Relaxed surfaces of OC49 (R3m)

Miller indices refer to the conventional cell with roughly a = 12.5 Å, c = 6.2 Å. A slab's termination, or an adsorbate's site, needn't be the most stable one. Unless it was free, the lattice is the bulk crystal's, which may come from another functional.

A (10-11) slab (98 C and 2 O atoms), relaxed in r2SCAN with the first 40 atoms held:
100
Lattice="7.5599 0 0 -2.9213 6.9727 0 0 0 23.2912" pbc="T T F"
C 3.429 5.155 9.512
C 2.079 0.854 9.76
C -0.015 2.248 9.76
C 5.437 3.652 9.758
C 1.267 6.426 9.758
C 5.016 0.724 10.034
C 2.926 2.13 10.038
C 0.834 3.521 10.038
C -1.27 4.906 10.034
C 4.196 6.307 9.993
C 6.271 0.326 10.835
C 4.177 1.729 10.841
C -0.019 4.521 10.841
C -2.123 5.91 10.835
C 2.02 3.037 10.871
C 1.645 0.2 11.114
C -0.451 1.595 11.114
C 5.004 3 11.112
C 0.834 5.775 11.112
O 2.842 4.272 11.365
C 0.797 1.198 11.935
C 6.271 2.611 11.926
C -0.015 6.793 11.926
C 4.23 3.963 12.013
C 2.02 5.433 12.013
C 3.756 1.083 12.181
C 1.631 2.452 12.205
C -0.453 3.883 12.181
C 5.004 5.269 12.193
C 2.926 6.651 12.193
C 5.001 0.698 13.009
C 2.923 2.074 12.989
C 0.783 3.497 12.989
C -1.289 4.882 13.009
C 4.177 6.279 13.01
C 0.377 0.567 13.282
C 5.849 1.961 13.286
C 3.765 3.346 13.307
C 1.631 4.765 13.307
C -0.451 6.153 13.286
C 2.543 3.822 6.608
C 6.374 1.418 6.721
C 5.101 2.268 6.718
C 0.121 5.581 6.718
C -1.155 6.427 6.721
C 2.092 0.768 6.934
C -0.1 2.226 6.934
C 5.476 3.579 6.909
C 3.273 4.92 6.856
C 1.185 6.433 6.909
C 4.645 4.666 7.435
C 2.509 6.088 7.435
C 3.433 0.61 7.539
C -0.764 3.402 7.539
C 1.225 1.842 7.556
C 6.257 0.361 7.798
C 2.073 3.116 7.808
C -2.085 5.91 7.798
C 4.239 1.785 7.87
C 0.009 4.599 7.87
C 4.632 6.963 8.589
C 5.452 1.364 8.725
C 3.356 2.783 8.662
C 1.27 4.171 8.662
C -0.848 5.555 8.725
C 0.822 1.235 8.935
C 6.297 2.645 8.985
C 4.163 4.049 8.964
C 2.126 5.405 8.964
C 0.007 6.83 8.985
C 1.636 0.197 14.08
C -0.451 1.585 14.08
C 5.006 2.963 14.08
C 2.916 4.383 14.104
C 0.798 5.762 14.08
C 4.583 0.065 14.32
C -1.711 4.252 14.32
C 2.482 1.444 14.367
C 0.373 2.848 14.367
C 3.76 5.652 14.424
C 3.732 1.036 15.186
C 1.646 2.474 15.172
C -0.487 3.842 15.186
C 5.053 5.286 15.213
C 2.923 6.704 15.213
C 6.703 0.991 15.484
C 4.503 2.227 15.521
C 2.505 3.766 15.488
C 0.314 5.014 15.521
C -1.676 6.565 15.484
C 5.844 2.067 16.099
C 3.843 3.414 16.102
C 1.664 4.864 16.102
C -0.351 6.189 16.099
C 0.445 0.669 16.193
C 3.638 0.031 16.307
C -1.377 3.367 16.307
C 4.919 4.236 16.306
C 2.006 6.174 16.306
O 1.221 1.835 16.39

A (11-20) slab (98 C and 2 O atoms), relaxed in r2SCAN:
100
Lattice="6.2409 0 0 2.0803 7.2681 0 0 0 24.3741" pbc="T T F"
C 6.161 2.092 6.633
C 4.097 3.57 6.645
C 2.038 5.028 6.614
C 6.862 5.249 6.626
C 4.779 6.723 6.621
C 2.032 0.704 6.668
C 0.595 0.837 6.677
C 4.746 2.268 6.677
C 2.649 3.751 6.66
C 6.208 6.525 6.652
C 4.786 4.535 7.302
C 6.217 4.367 7.647
C 4.714 0.056 7.748
C 2.046 2.915 7.742
C 6.739 2.949 7.684
C 2.636 5.846 7.688
C 4.157 5.819 7.651
C 2.079 7.252 7.73
C 2.621 1.51 7.761
C 4.151 1.481 7.776
C 0.533 0.716 9.027
C 2.084 0.713 9.03
C 6.247 2.171 9.04
C 2.339 3.632 9.023
C 2.064 5.077 9.014
C 6.719 5.093 9.004
C 4.687 6.513 9.001
C 6.236 6.538 9.026
C 4.724 2.14 9.102
O 4.287 3.53 9.23
C 2.606 1.432 10.286
C 4.168 1.42 10.32
C 2.063 2.889 10.292
C 6.751 2.884 10.307
C 6.248 4.344 10.298
C 2.599 5.783 10.276
C 4.159 5.766 10.259
C 2.087 7.244 10.279
C 6.765 7.24 10.296
C 4.719 4.314 10.356
C 0.525 0.699 11.539
C 2.085 0.699 11.547
C 2.084 5.062 11.545
C 4.685 6.505 11.541
C 4.684 2.149 11.579
C 6.24 2.151 11.568
C 2.602 3.613 11.552
C 4.168 3.604 11.588
C 6.769 5.063 11.56
C 6.245 6.512 11.558
C 2.609 1.429 12.814
C 4.165 1.428 12.829
C 2.084 2.878 12.816
C 6.765 2.871 12.833
C 4.685 4.333 12.835
C 6.245 4.333 12.827
C 2.604 5.783 12.795
C 4.159 5.785 12.806
C 2.087 7.238 12.787
C 6.763 7.247 12.822
C 0.558 0.68 14.019
C 2.088 0.71 14.076
C 4.679 2.149 14.098
C 6.239 2.132 14.115
C 2.604 3.606 14.078
C 4.167 3.61 14.095
C 2.088 5.054 14.054
C 6.766 5.066 14.088
C 4.67 6.518 14.067
C 6.224 6.523 14.082
O 2.207 7.164 15.144
C 2.075 2.904 15.349
C 6.244 4.347 15.344
C 4.694 4.35 15.347
C 2.644 5.774 15.272
C 4.167 5.805 15.335
C 4.144 1.443 15.36
C 2.558 1.459 15.371
C 6.767 2.879 15.374
C 6.5 7.266 15.352
C 4.159 3.618 16.644
C 2.634 3.69 16.626
C 2.07 5.115 16.598
C 6.781 5.144 16.613
C 6.207 6.549 16.632
C 2.057 0.733 16.727
C 4.716 2.212 16.686
C 6.237 2.185 16.723
C 4.659 6.583 16.69
C 0.626 0.901 17.072
C 4.73 0.117 17.714
C 2.701 1.615 17.749
C 2.048 2.891 17.722
C 6.192 4.338 17.706
C 4.756 4.471 17.697
C 4.08 5.727 17.741
C 2.666 5.902 17.698
C 8.258 7.204 17.729
C 4.119 1.394 17.76
C 6.859 3.089 17.753

A (10-10) slab (147 C and 3 O atoms), relaxed in r2SCAN with the first 50 atoms held:
150
Lattice="6.2409 0 0 0 12.5887 0 0 0 23.2109" pbc="T T F"
C 0.52 1.258 10.145
C 0.517 3.79 10.144
C 0.234 6.294 10.146
O 2.369 6.294 10.146
C 0.517 8.799 10.144
C 0.52 11.331 10.145
C 2.084 1.259 10.154
C 2.081 3.79 10.15
C 2.081 8.799 10.15
C 2.084 11.33 10.154
C 4.679 0 10.869
C 6.225 0 10.861
C 0.004 2.525 10.868
C 4.68 2.517 10.874
C 4.666 5.009 10.888
C 6.205 5.047 10.866
C 6.205 7.542 10.866
C 4.666 7.579 10.888
C 0.004 10.064 10.868
C 4.68 10.071 10.874
C 4.161 1.248 11.608
C 2.598 1.254 11.611
C 2.599 3.774 11.601
C 4.145 3.767 11.605
C 4.184 6.294 11.625
C 2.599 8.815 11.601
C 4.145 8.822 11.605
C 2.598 11.335 11.611
C 4.161 11.341 11.608
C 2.677 6.294 11.678
C 0.505 0 12.296
C 2.045 0 12.339
C 0.537 2.53 12.319
C 2.084 2.52 12.325
C 0.517 5.043 12.315
C 2.081 5.038 12.312
C 0.517 7.545 12.315
C 2.081 7.551 12.312
C 0.537 10.059 12.319
C 2.084 10.069 12.325
C 0.023 1.281 13.04
C 4.757 1.327 13.013
C 0.004 3.784 13.049
C 0.004 8.805 13.049
C 0.023 11.307 13.04
C 4.757 11.262 13.013
C 4.68 3.775 13.053
C 0.003 6.294 13.055
C 4.698 6.294 13.067
C 4.68 8.813 13.053
O 6.112 0 6.615
C 4.633 2.584 6.577
C 3.764 3.782 6.563
C 4.631 4.981 6.562
C 4.631 7.608 6.562
C 3.764 8.807 6.563
C 4.633 10.005 6.577
C 4.763 0 6.68
C 5.918 3.025 6.719
C 5.919 4.539 6.714
C 5.919 8.05 6.714
C 5.918 9.563 6.719
C 4.1 1.274 7.114
C 4.089 6.294 7.086
C 4.1 11.315 7.114
C 2.576 3.779 7.234
C 2.576 8.81 7.234
C 2.615 1.261 7.272
C 2.611 6.294 7.254
C 2.615 11.328 7.272
C 2.06 0 7.856
C 0.493 2.545 7.925
C 2.056 2.511 7.86
C 0.486 5.013 7.932
C 2.054 5.051 7.867
C 2.054 7.538 7.867
C 0.486 7.575 7.932
C 0.493 10.043 7.925
C 2.056 10.078 7.86
C 0.507 0 7.956
C 6.216 6.294 8.639
C 4.685 1.255 8.695
C 6.232 1.267 8.655
C 4.675 6.294 8.672
C 4.685 11.334 8.695
C 6.232 11.322 8.655
C 0.014 3.774 8.757
C 0.014 8.814 8.757
C 4.77 3.763 8.88
C 4.77 8.826 8.88
C 2.588 0 9.42
C 4.147 0 9.395
C 2.595 2.533 9.405
C 4.16 2.528 9.397
C 2.661 4.966 9.36
C 4.183 5.007 9.388
C 2.661 7.623 9.36
C 4.183 7.582 9.388
C 2.595 10.056 9.405
C 4.16 10.061 9.397
O 4.167 0 13.614
C 2.534 0 13.785
C 2.628 2.528 13.798
C 4.196 2.518 13.814
C 2.628 5.032 13.814
C 4.186 5.025 13.801
C 2.628 7.556 13.814
C 4.186 7.563 13.801
C 2.628 10.06 13.798
C 4.196 10.07 13.814
C 2.037 3.783 14.304
C 2.037 8.805 14.304
C 0.544 3.787 14.432
C 0.544 8.802 14.432
C 2.123 1.263 14.533
C 2.111 6.294 14.545
C 2.123 11.326 14.533
C 0.556 1.274 14.573
C 0.573 6.294 14.579
C 0.556 11.315 14.573
C 0.086 2.56 15.272
C 0.075 5.013 15.281
C 0.075 7.576 15.281
C 0.086 10.029 15.272
C 0.044 0 15.423
C 4.774 2.507 15.361
C 4.754 5.046 15.353
C 4.754 7.543 15.353
C 4.774 10.082 15.361
C 4.83 0 15.823
C 4.219 1.245 15.965
C 4.234 3.78 15.982
C 4.205 6.294 15.953
C 4.234 8.809 15.982
C 4.219 11.344 15.965
C 2.736 1.297 16.062
C 2.699 6.294 16.077
C 2.736 11.292 16.062
C 0.909 3.023 16.477
C 0.899 4.534 16.488
C 0.899 8.055 16.488
C 0.909 9.566 16.477
C 0.821 0 16.636
C 2.118 0 16.571
C 2.198 2.589 16.629
C 2.181 4.982 16.644
C 2.181 7.606 16.644
C 2.198 9.999 16.629
C 3.057 3.787 16.666
C 3.057 8.802 16.666

A (13-41) slab (196 C and 4 O atoms), relaxed in r2SCAN with the first 80 atoms held:
200
Lattice="8.3747 0 0 2.0137 12.5285 0 0 0 23.562" pbc="T T F"
C 3.836 0.709 9.812
C 4.207 3.207 9.817
C 4.621 5.714 9.805
C 5.024 8.219 9.807
C 5.425 10.726 9.808
C 2.329 0.943 9.948
C 2.674 3.413 9.94
C 3.502 8.462 9.941
C 3.894 10.967 9.946
C 3.105 5.94 9.955
C 7.73 11.657 10.344
C 6.107 1.639 10.353
C 6.512 4.144 10.353
C 6.915 6.651 10.351
C 7.321 9.166 10.372
C 4.594 1.875 10.49
C 4.981 4.384 10.495
C 5.393 6.875 10.472
C 5.797 9.392 10.498
C 6.21 11.895 10.489
C 8.371 2.578 10.898
C 8.817 5.071 10.897
C 9.211 7.586 10.897
C 9.611 10.098 10.885
C 8.006 0.11 10.999
C 6.491 0.306 11.021
C 6.868 2.803 11.029
C 7.297 5.315 11.032
C 7.689 7.822 11.042
C 8.094 10.329 11.036
C 2.183 3.298 11.316
C 2.732 6.127 11.425
C 3.133 8.546 11.44
C 3.534 11.027 11.442
C 1.928 0.976 11.454
C 0.403 1.252 11.61
C 0.799 3.714 11.558
C 1.217 6.243 11.584
C 1.609 8.766 11.574
C 2.018 11.269 11.565
C 4.207 1.95 11.98
C 4.727 4.473 11.999
C 5.029 6.95 11.952
C 5.423 9.452 11.996
C 5.828 11.965 11.986
C 2.674 2.159 12.097
C 3.504 7.223 12.115
C 3.907 9.698 12.121
C 4.306 12.181 12.122
O 3.244 4.9 12.247
C 6.111 0.374 12.529
C 6.512 2.88 12.529
C 6.936 5.392 12.534
C 7.308 7.89 12.538
C 7.722 10.397 12.526
C 4.589 0.617 12.662
C 4.981 3.122 12.667
C 5.429 5.626 12.669
C 5.775 8.096 12.662
C 6.206 10.623 12.676
C 8.408 1.321 13.094
C 8.817 3.812 13.065
C 9.207 6.322 13.074
C 9.612 8.828 13.075
C 10.016 11.334 13.072
C 6.883 1.546 13.219
C 7.297 4.05 13.21
C 7.694 6.558 13.211
C 8.081 9.067 13.216
C 8.493 11.558 13.193
C 2.323 2.253 13.606
C 3.097 7.261 13.619
C 3.543 9.754 13.618
C 3.937 12.269 13.618
C 2.732 4.793 13.72
C 1.217 4.989 13.743
C 1.593 7.486 13.75
C 0.806 2.484 13.757
C 2.023 9.998 13.754
C 2.415 12.505 13.763
C 1.902 11.256 6.438
C 0.709 3.756 6.525
C 7.604 0.062 6.559
C 8.034 2.712 6.588
C 8.426 5.062 6.645
C 9.241 10.214 6.588
C 8.727 7.659 6.714
C 6.844 3.353 6.837
O 7.399 7.875 6.789
C 8.296 12.342 6.837
C 2.02 3.54 6.871
C 7.089 4.835 6.857
C 8.061 10.852 6.857
C 1.517 1.094 6.977
C 3.14 11.074 6.974
C 8.394 1.304 7.058
C 2.469 2.162 7.12
C 9.2 6.279 7.124
C 9.607 8.826 7.095
C 2.287 6.067 7.171
C 2.68 8.585 7.195
C 2.784 4.716 7.437
C 3.872 12.275 7.441
C 3.53 9.736 7.601
C 3.764 1.986 7.663
C 4.189 4.494 7.703
C 4.592 7.001 7.733
C 3.116 7.227 7.672
C 5.001 9.528 7.696
C 5.201 12.054 8.028
C 5.68 0.387 8.124
C 6.103 2.967 8.123
C 6.513 5.4 8.148
C 7.307 10.49 8.146
C 4.558 3.162 8.214
C 4.984 5.653 8.236
C 6.918 7.941 8.178
C 5.393 8.17 8.202
C 4.149 0.676 8.286
C 5.759 10.663 8.29
C 7.955 1.416 8.619
C 8.795 6.364 8.729
C 9.19 8.887 8.722
C 6.458 1.598 8.766
C 7.282 6.588 8.827
C 7.679 9.122 8.828
C 8.359 3.853 8.9
C 6.88 4.088 8.92
C 9.519 11.4 8.865
C 8.056 11.612 8.914
C 4.03 12.241 9.048
C 2.306 4.775 9.315
C 2.719 7.299 9.29
C 3.117 9.823 9.259
C 8.763 2.509 9.403
C 0.805 5.003 9.376
C 9.576 7.534 9.387
C 9.98 10.077 9.38
O 10.186 12.521 9.385
C 1.863 2.291 9.534
C 3.124 3.456 14.109
C 5.038 5.694 14.137
C 5.385 8.131 14.112
C 5.805 10.72 14.127
C 4.193 0.666 14.184
C 4.584 3.206 14.165
C 2.69 0.906 14.262
C 3.588 6.033 14.332
C 3.888 8.438 14.268
C 4.302 10.903 14.302
C 6.876 4.102 14.641
C 7.764 9.087 14.623
C 6.468 1.617 14.743
C 5.397 4.348 14.664
O 6.207 9.327 14.652
C 8.087 11.592 14.736
C 4.95 1.841 14.842
C 7.294 6.596 14.761
C 5.804 6.836 14.84
C 6.59 11.832 14.849
C 8.372 0.012 15.329
C 8.755 2.526 15.349
C 9.552 7.526 15.349
C 6.868 0.252 15.434
C 7.218 2.796 15.419
C 7.604 5.216 15.445
C 8.013 7.79 15.414
C 9.956 10.018 15.386
C 8.398 10.224 15.431
C 9.121 4.999 15.469
C 0.772 1.18 15.84
C 3.422 8.397 15.783
C 1.969 8.666 15.856
C 3.834 10.957 15.912
C 2.363 11.194 15.868
C 2.211 0.957 15.991
C 1.119 3.66 16.02
C 1.48 6.176 16.016
C 3.765 6.9 16.061
C 5.288 6.819 16.337
C 4.473 1.966 16.409
C 3.008 2.139 16.448
C 6.087 11.851 16.433
C 4.659 12.12 16.417
C 4.189 9.565 16.456
C 2.373 3.446 16.571
C 2.718 5.94 16.559
C 6.609 3.359 16.716
C 6.842 4.836 16.727
C 7.336 8.346 16.663
C 7.577 9.831 16.684
C 6.279 0.327 16.769
C 4.995 0.509 16.86
C 5.251 3.149 16.904
C 3.197 4.622 16.907
C 5.619 5.454 16.877
C 6.017 8.071 16.938
C 4.577 4.433 17.015
C 6.405 10.462 16.973
C 5.372 9.39 17.088

A (13-41) slab (196 C and 4 O atoms), relaxed in r2SCAN with the first 80 atoms held:
200
Lattice="8.3747 0 0 2.0137 12.5285 0 0 0 23.562" pbc="T T F"
C 3.836 0.709 9.812
C 4.207 3.207 9.817
C 4.621 5.714 9.805
C 5.024 8.219 9.807
C 5.425 10.726 9.808
C 2.329 0.943 9.948
C 2.674 3.413 9.94
C 3.502 8.462 9.941
C 3.894 10.967 9.946
C 3.105 5.94 9.955
C 7.73 11.657 10.344
C 6.107 1.639 10.353
C 6.512 4.144 10.353
C 6.915 6.651 10.351
C 7.321 9.166 10.372
C 4.594 1.875 10.49
C 4.981 4.384 10.495
C 5.393 6.875 10.472
C 5.797 9.392 10.498
C 6.21 11.895 10.489
C 8.371 2.578 10.898
C 8.817 5.071 10.897
C 9.211 7.586 10.897
C 9.611 10.098 10.885
C 8.006 0.11 10.999
C 6.491 0.306 11.021
C 6.868 2.803 11.029
C 7.297 5.315 11.032
C 7.689 7.822 11.042
C 8.094 10.329 11.036
C 2.183 3.298 11.316
C 2.732 6.127 11.425
C 3.133 8.546 11.44
C 3.534 11.027 11.442
C 1.928 0.976 11.454
C 0.403 1.252 11.61
C 0.799 3.714 11.558
C 1.217 6.243 11.584
C 1.609 8.766 11.574
C 2.018 11.269 11.565
C 4.207 1.95 11.98
C 4.727 4.473 11.999
C 5.029 6.95 11.952
C 5.423 9.452 11.996
C 5.828 11.965 11.986
C 2.674 2.159 12.097
C 3.504 7.223 12.115
C 3.907 9.698 12.121
C 4.306 12.181 12.122
O 3.244 4.9 12.247
C 6.111 0.374 12.529
C 6.512 2.88 12.529
C 6.936 5.392 12.534
C 7.308 7.89 12.538
C 7.722 10.397 12.526
C 4.589 0.617 12.662
C 4.981 3.122 12.667
C 5.429 5.626 12.669
C 5.775 8.096 12.662
C 6.206 10.623 12.676
C 8.408 1.321 13.094
C 8.817 3.812 13.065
C 9.207 6.322 13.074
C 9.612 8.828 13.075
C 10.016 11.334 13.072
C 6.883 1.546 13.219
C 7.297 4.05 13.21
C 7.694 6.558 13.211
C 8.081 9.067 13.216
C 8.493 11.558 13.193
C 2.323 2.253 13.606
C 3.097 7.261 13.619
C 3.543 9.754 13.618
C 3.937 12.269 13.618
C 2.732 4.793 13.72
C 1.217 4.989 13.743
C 1.593 7.486 13.75
C 0.806 2.484 13.757
C 2.023 9.998 13.754
C 2.415 12.505 13.763
C 1.918 11.23 6.429
C 0.756 3.719 6.542
C 7.625 0.039 6.558
C 8.075 2.694 6.609
C 9.261 10.183 6.577
C 2.122 3.491 6.69
C 8.466 5.013 6.694
C 8.783 7.607 6.736
C 6.873 3.334 6.831
O 7.455 7.833 6.787
C 8.318 12.32 6.838
C 7.112 4.807 6.852
C 8.086 10.828 6.861
C 1.542 1.063 6.965
C 2.52 2.117 7.021
C 3.148 11.045 6.979
C 8.421 1.281 7.056
C 2.984 4.61 7.061
C 9.643 8.789 7.076
C 9.226 6.207 7.229
C 2.701 8.536 7.199
C 2.325 5.904 7.407
C 3.88 12.249 7.454
C 3.787 1.957 7.638
C 4.245 4.454 7.58
C 3.54 9.702 7.606
C 4.607 6.971 7.729
C 5.012 9.508 7.698
C 3.132 7.175 7.76
C 5.213 12.036 8.029
C 5.696 0.371 8.123
C 6.129 2.943 8.115
C 6.526 5.379 8.146
C 7.321 10.475 8.146
C 4.591 3.132 8.17
C 4.999 5.626 8.225
C 6.934 7.92 8.173
C 5.411 8.15 8.176
C 4.16 0.659 8.284
C 5.77 10.648 8.291
C 7.974 1.407 8.625
C 9.2 8.87 8.728
C 6.476 1.583 8.765
C 8.784 6.349 8.759
C 7.282 6.578 8.834
C 7.689 9.109 8.822
C 8.382 3.855 8.893
C 6.892 4.077 8.917
C 9.529 11.393 8.872
C 8.067 11.603 8.918
C 4.032 12.235 9.047
C 2.263 4.863 9.331
C 2.726 7.299 9.312
C 3.121 9.819 9.263
C 8.774 2.509 9.405
C 9.164 5.021 9.426
C 9.578 7.528 9.403
C 9.988 10.069 9.378
O 10.196 12.518 9.42
C 1.871 2.291 9.53
C 3.124 3.454 14.11
C 5.038 5.695 14.138
C 5.385 8.131 14.113
C 5.804 10.72 14.127
C 4.193 0.666 14.183
C 4.584 3.206 14.167
C 2.69 0.906 14.26
C 3.588 6.034 14.332
C 3.888 8.438 14.269
C 4.302 10.904 14.302
C 6.877 4.101 14.64
C 7.764 9.087 14.623
C 6.468 1.617 14.743
C 5.399 4.347 14.66
O 6.207 9.327 14.652
C 8.087 11.592 14.735
C 4.949 1.841 14.842
C 7.294 6.596 14.76
C 5.804 6.837 14.841
C 6.589 11.832 14.848
C 8.372 0.011 15.325
C 9.552 7.527 15.348
C 6.868 0.251 15.432
C 8.754 2.525 15.351
C 7.217 2.795 15.419
C 7.603 5.217 15.444
C 8.013 7.79 15.414
C 9.957 10.018 15.382
C 8.398 10.224 15.43
C 9.12 4.999 15.468
C 0.771 1.179 15.844
C 3.422 8.398 15.785
C 1.969 8.667 15.858
C 3.833 10.957 15.916
C 2.363 11.194 15.871
C 2.211 0.957 15.987
C 1.117 3.66 16.021
C 1.481 6.176 16.013
C 3.765 6.902 16.063
C 5.288 6.82 16.339
C 4.473 1.965 16.411
C 3.008 2.14 16.447
C 6.088 11.851 16.434
C 4.66 12.12 16.414
C 4.189 9.565 16.458
C 2.372 3.446 16.569
C 2.718 5.942 16.558
C 6.606 3.359 16.715
C 6.839 4.837 16.724
C 7.337 8.346 16.663
C 7.578 9.831 16.684
C 6.28 0.326 16.769
C 4.996 0.509 16.86
C 5.25 3.148 16.907
C 3.198 4.622 16.903
C 5.618 5.455 16.88
C 6.018 8.072 16.938
C 4.576 4.433 17.02
C 6.406 10.462 16.973
C 5.373 9.391 17.089

A (01-12) slab (196 C and 4 O atoms), relaxed in r2SCAN with the first 80 atoms held:
200
Lattice="7.5599 0 0 0 12.5887 0 0 0 24.8135" pbc="T T F"
C 7.117 1.247 10.105
C 7.109 3.77 10.143
C 7.107 6.294 10.122
C 7.109 8.819 10.143
C 7.117 11.341 10.105
C 6.351 0 10.166
C 6.271 2.505 10.438
C 6.271 5.036 10.44
C 6.271 7.552 10.44
C 6.271 10.084 10.438
C 1.651 0 10.744
C 1.645 2.511 10.744
C 1.645 10.078 10.744
C 1.631 5.013 10.759
C 1.631 7.576 10.759
C 0.799 1.251 11.035
C 0.783 6.294 11.018
C 0.799 11.338 11.035
C 0.797 3.764 11.055
C 0.797 8.824 11.055
C 3.755 1.248 11.344
C 3.756 3.767 11.327
C 3.756 8.822 11.327
C 3.755 11.341 11.344
C 3.765 6.294 11.37
C 2.902 0 11.639
C 2.906 2.517 11.641
C 2.923 5.009 11.631
C 2.923 7.579 11.631
C 2.906 10.071 11.641
C 5.847 2.504 11.943
C 5.849 5.035 11.947
C 5.849 7.553 11.947
C 5.847 10.084 11.943
O 5.763 0 12.219
C 5.001 3.775 12.24
C 5.001 8.813 12.24
C 4.942 1.327 12.304
C 5.009 6.294 12.261
C 4.942 11.262 12.304
C 0.365 1.256 12.537
C 0.377 3.775 12.544
C 0.401 6.294 12.51
C 0.377 8.814 12.544
C 0.365 11.332 12.537
C 7.099 2.52 12.84
C 7.11 5.041 12.841
C 7.11 7.548 12.841
C 7.099 10.068 12.84
C 7.152 0 12.936
C 2.469 0 13.122
C 2.47 2.525 13.143
C 2.479 5.047 13.105
C 2.479 7.542 13.105
C 2.47 10.064 13.143
C 1.712 6.294 13.166
C 1.632 1.258 13.44
C 1.633 3.79 13.438
C 1.633 8.799 13.438
C 1.632 11.331 13.44
C 4.567 3.784 13.744
C 4.573 6.294 13.744
C 4.567 8.805 13.744
C 4.553 1.281 13.759
C 4.553 11.307 13.759
C 3.704 0 14.018
C 3.72 5.043 14.035
C 3.72 7.545 14.035
C 3.718 2.53 14.055
C 3.718 10.059 14.055
C 6.677 2.528 14.327
C 6.676 5.046 14.344
C 6.676 7.542 14.344
C 6.677 10.061 14.327
C 6.686 0 14.37
C 5.844 1.285 14.631
C 5.827 3.777 14.641
C 5.823 6.294 14.639
C 5.827 8.812 14.641
C 5.844 11.304 14.631
C 3.845 1.259 6.51
C 3.838 3.775 6.498
C 3.823 6.294 6.453
C 3.838 8.814 6.498
C 3.845 11.329 6.51
C 4.539 0 6.591
C 4.534 2.52 6.593
C 4.521 5.04 6.585
C 4.521 7.549 6.585
C 4.534 10.069 6.593
C 2.395 1.262 6.747
C 2.391 3.774 6.747
C 2.364 6.294 6.672
C 2.391 8.815 6.747
C 2.395 11.327 6.747
C 1.753 0 7
C 1.737 2.524 6.992
C 1.748 5.044 7.007
C 1.748 7.544 7.007
C 1.737 10.065 6.992
C 5.88 0 7.157
C 5.863 2.519 7.186
C 5.845 5.039 7.2
C 5.845 7.55 7.2
C 5.863 10.07 7.186
C 6.458 1.26 7.533
C 6.458 11.329 7.533
C 6.431 3.78 7.577
C 6.433 6.294 7.567
C 6.431 8.809 7.577
C 0.922 0 8.28
C 0.915 2.521 8.282
C 0.913 5.044 8.3
C 0.913 7.545 8.3
C 0.915 10.068 8.282
C 0.066 1.267 8.491
C 0.042 3.773 8.54
C 0.037 6.294 8.537
C 0.042 8.816 8.54
C 0.066 11.322 8.491
C 2.929 1.256 9.109
C 2.918 3.782 9.091
O 2.92 6.294 9.117
C 2.918 8.807 9.091
C 2.929 11.333 9.109
C 2.132 0 9.272
C 2.123 2.516 9.282
C 2.075 4.972 9.322
C 2.075 7.617 9.322
C 2.123 10.073 9.282
C 5.062 0 9.744
C 4.991 2.526 9.703
C 4.233 3.781 9.735
C 4.99 5.043 9.677
C 4.99 7.546 9.677
C 4.233 8.808 9.735
C 4.991 10.063 9.703
C 4.232 1.265 9.809
C 4.232 11.324 9.809
C 4.239 6.294 9.911
C 1.227 3.76 14.932
C 1.227 8.828 14.932
C 1.219 1.249 14.959
C 1.219 11.339 14.959
C 0.382 0 15.242
C 0.403 2.494 15.218
C 0.403 10.095 15.218
C 0.186 4.745 15.372
C 0.186 7.844 15.372
C 3.311 0 15.529
C 3.31 2.547 15.539
C 3.279 5.032 15.502
C 3.279 7.557 15.502
C 3.31 10.041 15.539
C 2.505 3.783 15.671
C 2.505 8.805 15.671
C 2.485 1.272 15.831
O 1.067 6.294 15.759
C 2.485 11.317 15.831
C 2.537 6.294 15.999
C 5.456 3.83 16.132
C 5.456 8.758 16.132
C 5.446 1.283 16.164
C 5.446 11.306 16.164
C 5.401 6.294 16.251
C 4.601 0 16.371
C 4.641 2.555 16.463
C 4.558 5.029 16.453
C 4.558 7.559 16.453
C 4.641 10.033 16.463
C 6.903 4.005 16.683
C 6.903 8.584 16.683
C 7.529 2.57 16.756
C 7.529 10.018 16.756
C 7.433 0 16.97
C 6.681 1.306 16.989
C 6.681 11.283 16.989
C 6.544 6.294 17.354
C 1.962 1.254 17.453
C 1.962 11.334 17.453
C 1.185 0 17.585
C 1.188 2.576 17.623
C 1.188 10.013 17.623
C 3.734 5.01 17.733
C 7.162 5.072 17.702
C 2.92 6.294 17.677
C 7.162 7.517 17.702
C 3.734 7.578 17.733
O 4.095 0 17.763
C 3.931 2.536 17.804
C 3.931 10.052 17.804
C 3.306 1.342 18.087
C 3.185 3.799 18.102
C 3.185 8.79 18.102
C 3.306 11.247 18.087
C 1.69 3.741 18.189
C 0.917 5.031 18.249
C 0.917 7.558 18.249
C 1.69 8.848 18.189
C 1.584 6.294 18.336
